Relaxed point defects in Rb2Re3Se6 (C2/c)

Each is one defect in a periodic cell, named by the atoms that it adds and removes. Nearby atoms may have rearranged, and its site needn't be the most stable one. Unless it was free, the lattice is the bulk crystal's, which may come from another functional.

One interstitial H atom (HRb16Re24Se48, charge +1), loosely relaxed in r2SCAN:
89
Lattice="0 -10.2276 0 -0.3154 0 -12.5254 17.7816 0 0.0125" pbc="T T T"
Rb 15.497 -7.682 -12.335
Se 7 -6.438 -12.323
Rb 6.589 -2.587 -12.298
Re 11.404 -1.591 -12.272
Se 15.863 -1.289 -12.286
Re 2.541 -6.71 -12.242
Se 12.817 -9.756 -11.801
Se 3.956 -4.661 -11.772
Se 9.183 -0.365 -11.589
Re 3.458 -9.051 -11.462
Se 0.303 -5.486 -11.548
Re 12.325 -3.932 -11.475
Re 4.862 -6.868 -10.996
Re 13.701 -1.748 -11.023
Se 5.692 -9.191 -10.351
Se 14.555 -4.047 -10.337
Se 11.311 -5.848 -9.965
Se 2.418 -0.74 -9.949
Se 2.716 -7.29 -9.783
Se 11.547 -2.174 -9.814
Rb -0.181 -8.872 -9.411
Rb 8.612 -7.933 -9.402
Rb 8.606 -3.822 -9.393
Rb -0.194 -2.87 -9.396
Se 14.581 -7.316 -8.997
Se 5.685 -2.178 -8.987
Se 5.97 -5.863 -8.815
Se 14.742 -0.796 -8.772
Se 11.558 -9.142 -8.417
Se 2.711 -4.078 -8.426
H 14.177 -1.902 -8.013
Re 12.427 -6.839 -7.782
Re 3.535 -1.759 -7.775
Re 13.797 -9.026 -7.29
Re 4.944 -3.942 -7.313
Se 17 -5.503 -7.216
Se 8.088 -0.362 -7.225
Se 4.441 -9.779 -6.999
Se 13.358 -4.629 -7.003
Rb 1.834 -7.735 -6.472
Re 14.754 -6.704 -6.537
Se 10.298 -6.403 -6.456
Rb 10.641 -2.597 -6.472
Re 5.856 -1.598 -6.53
Se 1.388 -1.343 -6.446
Se 16.04 -8.874 -6.065
Se 7.169 -3.761 -6.054
Re 11.581 -8.569 -5.968
Rb 6.75 -7.607 -6.041
Re 2.712 -3.501 -5.975
Rb 15.796 -2.576 -5.873
Se 4.133 -5.547 -5.507
Se 13 -0.414 -5.515
Se 9.354 -9.793 -5.283
Se 0.508 -4.769 -5.281
Re 12.523 -6.235 -5.195
Re 3.622 -1.155 -5.194
Re 13.91 -8.43 -4.727
Re 5.028 -3.336 -4.728
Se 14.764 -6.122 -4.085
Se 5.855 -1.018 -4.08
Se 2.59 -9.458 -3.697
Se 11.485 -4.328 -3.708
Se 11.764 -7.983 -3.518
Se 2.874 -2.915 -3.52
Rb -0.07 -7.38 -3.112
Rb 8.773 -6.378 -3.144
Rb 8.779 -2.258 -3.136
Rb -0.035 -1.236 -3.018
Se 5.833 -8.014 -2.731
Se 14.74 -2.894 -2.718
Se 15.006 -9.456 -2.565
Se 6.124 -4.337 -2.544
Se 2.856 -6.124 -2.168
Se 11.74 -1.013 -2.197
Re 3.686 -8.446 -1.519
Re 12.575 -3.328 -1.534
Re 5.088 -6.26 -1.053
Re 13.966 -1.136 -1.064
Se 8.227 -9.818 -1
Se 17.127 -4.685 -0.947
Se 13.483 -5.531 -0.741
Se 4.593 -0.425 -0.738
Re 6.004 -8.601 -0.276
Re 14.887 -3.474 -0.267
Se 1.542 -8.876 -0.192
Rb 10.791 -7.573 -0.224
Se 10.429 -3.759 -0.222
Rb 1.983 -2.5 -0.205

One interstitial H atom (HRb16Re24Se48, charge -1), loosely relaxed in r2SCAN:
89
Lattice="0 -10.2276 0 -0.3154 0 -12.5254 17.7816 0 0.0125" pbc="T T T"
Se 15.844 -1.233 -12.48
Rb 15.516 -7.421 -12.32
Se 7.1 -6.531 -12.261
Re 11.409 -1.536 -12.257
Rb 6.626 -2.601 -12.174
Re 2.632 -6.858 -11.976
Se 12.838 -9.711 -11.766
Re 12.368 -3.895 -11.601
Se 4.073 -4.808 -11.516
Se 9.219 -0.333 -11.528
Re 3.599 -9.215 -11.369
Se 0.472 -5.744 -11.203
Re 13.771 -1.718 -11.108
Re 5.013 -7.034 -10.864
Se 14.668 -4.059 -10.614
Se 5.876 -9.382 -10.338
Se 11.406 -5.883 -10.105
Se 2.518 -0.927 -9.933
Se 11.67 -2.217 -9.831
Se 2.969 -7.574 -9.567
Rb -0.186 -2.919 -9.477
Rb -0.132 -8.848 -9.443
Rb 8.704 -7.95 -9.34
Rb 8.724 -3.919 -9.336
Se 14.633 -7.276 -9.044
Se 5.736 -2.325 -8.882
Se 14.923 -0.717 -8.913
Se 6.082 -5.963 -8.673
Se 11.641 -9.171 -8.501
Se 2.736 -4.21 -8.314
Re 12.463 -6.841 -7.874
Re 3.567 -1.873 -7.713
Re 13.864 -9.019 -7.373
Se 17.028 -5.485 -7.233
Re 4.971 -4.041 -7.185
Se 8.082 -0.433 -7.203
Se 13.356 -4.616 -7.113
Se 4.441 -9.867 -6.977
Re 14.767 -6.667 -6.601
Se 10.302 -6.403 -6.564
Rb 10.735 -2.518 -6.536
Rb 1.8 -7.734 -6.397
Re 5.869 -1.676 -6.447
Se 1.416 -1.411 -6.42
Se 16.069 -8.827 -6.083
Re 11.616 -8.558 -6.059
Rb 15.714 -2.457 -6.146
Rb 6.726 -7.739 -5.948
Se 7.186 -3.826 -5.919
Re 2.721 -3.563 -5.882
Se 13.042 -0.374 -5.551
Se 9.404 -9.805 -5.316
Re 12.514 -6.199 -5.297
Se 4.135 -5.606 -5.348
Se 0.454 -4.753 -5.244
Re 3.624 -1.203 -5.137
Re 13.915 -8.373 -4.789
Re 5.026 -3.375 -4.613
Se 14.751 -6.05 -4.165
Se 5.847 -1.037 -4.011
Se 11.396 -4.281 -3.799
Se 2.599 -9.475 -3.629
Se 11.741 -7.928 -3.617
Se 2.853 -2.928 -3.444
Rb 8.762 -2.277 -3.151
Rb 8.734 -6.311 -3.149
Rb 17.673 -1.259 -3.075
Rb -0.04 -7.409 -3.04
Se 14.525 -2.661 -2.929
H 16.806 -4.307 -2.777
Se 5.834 -8.002 -2.663
Se 14.955 -9.301 -2.56
Se 6.081 -4.323 -2.38
Se 11.608 -0.858 -2.16
Se 2.845 -6.164 -1.904
Re 12.472 -3.201 -1.629
Re 3.728 -8.501 -1.393
Se 17.067 -4.511 -1.352
Re 13.888 -1.013 -1.133
Se 8.279 -9.892 -0.972
Se 13.43 -5.425 -0.968
Re 5.128 -6.33 -0.888
Se 4.653 -0.512 -0.745
Re 14.836 -3.36 -0.521
Rb 10.846 -7.609 -0.314
Re 6.086 -8.691 -0.238
Se 10.396 -3.695 -0.223
Rb 2.046 -2.85 -0.144
Se 1.65 -9.009 -0.037

One interstitial H atom (HRb16Re24Se48, atomic moments summing to 0.7 μB), loosely relaxed in r2SCAN:
89
Lattice="0 -10.2276 0 -0.3154 0 -12.5254 17.7816 0 0.0125" pbc="T T T"
Se 15.848 -1.232 -12.43
Rb 15.449 -7.522 -12.302
Se 7.083 -6.519 -12.269
Re 11.408 -1.546 -12.252
Rb 6.666 -2.627 -12.204
Re 2.631 -6.84 -12.075
Se 12.823 -9.719 -11.757
Se 4.048 -4.779 -11.604
Re 12.363 -3.901 -11.572
Se 9.212 -0.343 -11.522
Re 3.572 -9.185 -11.397
Se 0.511 -5.731 -11.246
Re 13.757 -1.718 -11.076
Re 4.977 -6.994 -10.9
Se 14.647 -4.054 -10.55
Se 5.835 -9.334 -10.331
Se 11.399 -5.886 -10.087
Se 2.501 -0.875 -9.93
Se 11.644 -2.212 -9.823
Se 2.9 -7.508 -9.634
Rb -0.181 -8.934 -9.432
Rb -0.216 -2.858 -9.438
Rb 8.702 -7.952 -9.339
Rb 8.718 -3.916 -9.314
Se 14.635 -7.277 -9.029
Se 5.722 -2.299 -8.911
Se 14.89 -0.73 -8.879
Se 6.045 -5.949 -8.712
Se 11.638 -9.167 -8.483
Se 2.718 -4.173 -8.344
Re 12.465 -6.839 -7.857
Re 3.561 -1.849 -7.725
Re 13.861 -9.02 -7.355
Se 17.018 -5.472 -7.225
Re 4.957 -4.027 -7.222
Se 8.087 -0.429 -7.205
Se 13.361 -4.618 -7.098
Se 4.446 -9.853 -6.974
Re 14.769 -6.671 -6.585
Se 10.309 -6.397 -6.549
Rb 10.741 -2.516 -6.528
Re 5.868 -1.67 -6.468
Rb 1.79 -7.748 -6.413
Se 1.413 -1.396 -6.422
Se 16.071 -8.832 -6.071
Rb 15.695 -2.46 -6.109
Re 11.616 -8.556 -6.041
Rb 6.741 -7.712 -5.976
Se 7.175 -3.828 -5.959
Re 2.716 -3.552 -5.906
Se 13.038 -0.372 -5.533
Se 4.125 -5.604 -5.396
Se 9.396 -9.798 -5.311
Re 12.522 -6.2 -5.279
Se 0.462 -4.754 -5.251
Re 3.628 -1.202 -5.148
Re 13.918 -8.378 -4.773
Re 5.025 -3.382 -4.645
Se 14.759 -6.058 -4.147
Se 5.855 -1.055 -4.027
Se 11.425 -4.275 -3.787
Se 2.613 -9.486 -3.643
Se 11.751 -7.932 -3.598
Se 2.858 -2.938 -3.461
Rb 8.769 -6.314 -3.185
Rb 8.782 -2.271 -3.164
Rb -0.054 -7.43 -3.063
Rb 17.672 -1.261 -3.082
Se 14.576 -2.698 -2.882
Se 5.869 -8.03 -2.677
Se 14.965 -9.323 -2.551
H 16.897 -4.547 -2.624
Se 6.1 -4.341 -2.425
Se 11.634 -0.879 -2.159
Se 2.869 -6.18 -1.988
Re 12.497 -3.218 -1.609
Re 3.744 -8.513 -1.437
Se 17.098 -4.511 -1.175
Re 13.903 -1.027 -1.11
Se 8.28 -9.883 -0.964
Re 5.139 -6.328 -0.942
Se 13.452 -5.437 -0.929
Se 4.671 -0.508 -0.733
Re 14.842 -3.368 -0.46
Rb 10.84 -7.603 -0.301
Re 6.081 -8.68 -0.241
Se 10.409 -3.708 -0.223
Rb 2.075 -2.685 -0.159
Se 1.641 -8.994 -0.098
